Relaxed surfaces of TaC (P63/mmc)

Miller indices refer to the conventional cell with roughly a = 3.1 Å, c = 10.6 Å. A slab's termination, or an adsorbate's site, needn't be the most stable one. Unless it was free, the lattice is the bulk crystal's, which may come from another functional.

A (10-10) slab (16 C and 16 Ta atoms), relaxed in PBEsol:
32
Lattice="3.1156 0 0 0 10.645 0 0 0 26.5923" pbc="T T F"
C 1.558 7.984 7.812
Ta 0 6.619 8.47
Ta 0 9.349 8.47
C 1.558 0.07 9.202
C 1.558 5.252 9.202
Ta 0 1.166 10.208
Ta 0 4.157 10.208
C 0 7.984 10.164
C 1.558 2.661 10.995
Ta 1.558 6.56 11.089
Ta 1.558 9.408 11.089
C 0 0.016 11.944
C 0 5.307 11.944
C 1.558 7.984 12.842
Ta 1.558 1.233 12.857
Ta 1.558 4.089 12.857
Ta 0 6.556 13.735
Ta 0 9.412 13.735
C 0 2.661 13.75
C 1.558 5.338 14.648
C 1.558 10.629 14.648
Ta 0 1.237 15.504
Ta 0 4.085 15.504
C 0 7.984 15.597
C 1.558 2.661 16.428
Ta 1.558 6.488 16.385
Ta 1.558 9.479 16.385
C 0 5.393 17.39
C 0 10.575 17.39
Ta 1.558 1.296 18.123
Ta 1.558 4.027 18.123
C 0 2.661 18.78

A (20-21) slab (32 C and 32 Ta atoms), relaxed in PBEsol with the first 28 atoms held:
64
Lattice="3.1156 0 0 1.5578 21.4603 0 0 0 27.435" pbc="T T F"
Ta 1.558 19.335 11.465
C 1.558 7.129 11.731
C 3.116 15.162 11.843
C 3.116 1.735 11.955
Ta 1.558 10.989 12.221
Ta 3.116 5.596 12.444
C 3.116 20.443 12.512
Ta 1.558 13.829 12.581
Ta 3.116 8.435 12.804
C 1.558 17.689 13.07
C 1.558 4.263 13.181
C 3.116 12.296 13.293
Ta 3.116 0.09 13.559
Ta 3.116 16.157 13.782
Ta 3.116 2.929 13.919
C 1.558 9.543 13.851
Ta 3.116 18.996 14.142
C 3.116 6.79 14.408
C 1.558 14.823 14.52
C 1.558 1.396 14.631
Ta 3.116 10.65 14.898
Ta 1.558 5.257 15.121
C 1.558 20.103 15.189
Ta 3.116 13.49 15.257
Ta 1.558 8.096 15.48
C 3.116 17.35 15.747
C 3.116 3.923 15.858
C 1.558 11.957 15.97
Ta 3.116 8.896 7.731
C 1.558 18.33 8.068
C 1.558 10.15 8.427
Ta 3.116 16.887 8.55
Ta 3.116 19.604 8.883
C 3.116 7.465 9.141
C 1.558 15.444 9.107
Ta 3.116 11.23 9.568
C 1.558 20.879 9.784
Ta 1.558 5.974 9.895
Ta 3.116 14.219 9.968
Ta 1.558 8.746 10.228
C 3.116 4.556 10.419
C 3.116 18.03 10.396
C 1.558 12.623 10.483
Ta 1.558 0.372 10.933
Ta 1.558 16.503 11.149
C 3.116 9.911 11.188
Ta 1.558 3.322 11.303
Ta 3.116 21.228 16.202
Ta 1.558 15.763 16.396
Ta 1.558 2.584 16.544
C 3.116 9.127 16.583
Ta 1.558 18.731 16.767
C 1.558 6.299 16.982
C 3.116 1.076 17.296
C 3.116 14.563 17.267
Ta 1.558 10.385 17.473
Ta 3.116 4.963 17.666
Ta 1.558 13.101 17.831
C 3.116 19.695 17.908
C 3.116 11.668 18.298
C 1.558 3.668 18.581
Ta 1.558 20.967 18.802
Ta 3.116 2.233 19.138
C 1.558 0.789 19.63

A (10-11) slab (16 C and 16 Ta atoms), relaxed in PBEsol with the first 13 atoms held:
32
Lattice="3.1156 0 0 1.5578 10.9817 0 0 0 26.3182" pbc="T T F"
C 3.116 8.993 11.24
C 1.558 6.192 11.458
Ta 3.116 4.584 11.978
Ta 1.558 9.964 12.414
C 1.558 3.17 12.547
Ta 3.116 7.358 12.681
Ta 3.116 1.757 13.117
C 1.558 0.149 13.637
C 1.558 8.33 13.855
C 3.116 5.529 14.073
Ta 1.558 3.921 14.593
Ta 3.116 9.301 15.029
C 3.116 2.507 15.163
Ta 3.116 8.436 7.695
C 1.558 9.596 8.542
C 3.116 6.835 8.912
Ta 1.558 5.263 9.492
C 3.116 3.801 9.839
Ta 3.116 10.526 9.811
Ta 1.558 7.972 10.153
Ta 1.558 2.457 10.561
C 3.116 0.808 10.899
Ta 1.558 6.657 15.405
Ta 1.558 1.087 15.682
C 1.558 10.489 16.262
C 1.558 4.738 16.58
C 3.116 7.602 16.564
Ta 3.116 3.31 17.084
Ta 1.558 8.762 17.576
C 1.558 1.927 17.835
Ta 3.116 0.44 18.233
C 3.116 9.937 18.553

A (10-12) slab (20 C and 20 Ta atoms), relaxed in PBEsol:
40
Lattice="3.1156 0 0 0 11.9348 0 0 0 27.2435" pbc="T T F"
Ta 0 7.222 7.625
C 0 5.415 8.494
C 0 2.259 8.729
Ta 1.558 3.764 8.708
C 1.558 8.198 8.671
Ta 1.558 0.724 9.157
C 0 11.133 9.336
Ta 1.558 6.293 9.958
Ta 0 9.001 10.025
C 1.558 4.215 10.781
Ta 0 2.573 11.024
C 1.558 1.049 11.208
C 0 7.094 11.218
Ta 0 11.474 11.446
C 1.558 9.813 11.594
Ta 0 5.154 12.278
Ta 1.558 7.783 12.526
C 0 3.05 13.214
Ta 1.558 1.384 13.364
C 1.558 5.835 13.622
C 0 11.802 13.622
Ta 1.558 10.286 13.88
C 0 8.619 14.03
Ta 1.558 3.886 14.718
Ta 0 6.516 14.966
C 1.558 1.856 15.65
Ta 0 0.195 15.798
C 0 4.575 16.025
C 1.558 10.62 16.035
Ta 0 9.096 16.219
C 1.558 7.454 16.463
Ta 0 2.668 17.218
Ta 1.558 5.377 17.286
C 0 0.536 17.908
Ta 1.558 10.945 18.087
Ta 1.558 7.905 18.536
C 0 9.41 18.515
C 1.558 3.471 18.572
C 0 6.254 18.749
Ta 0 4.447 19.619
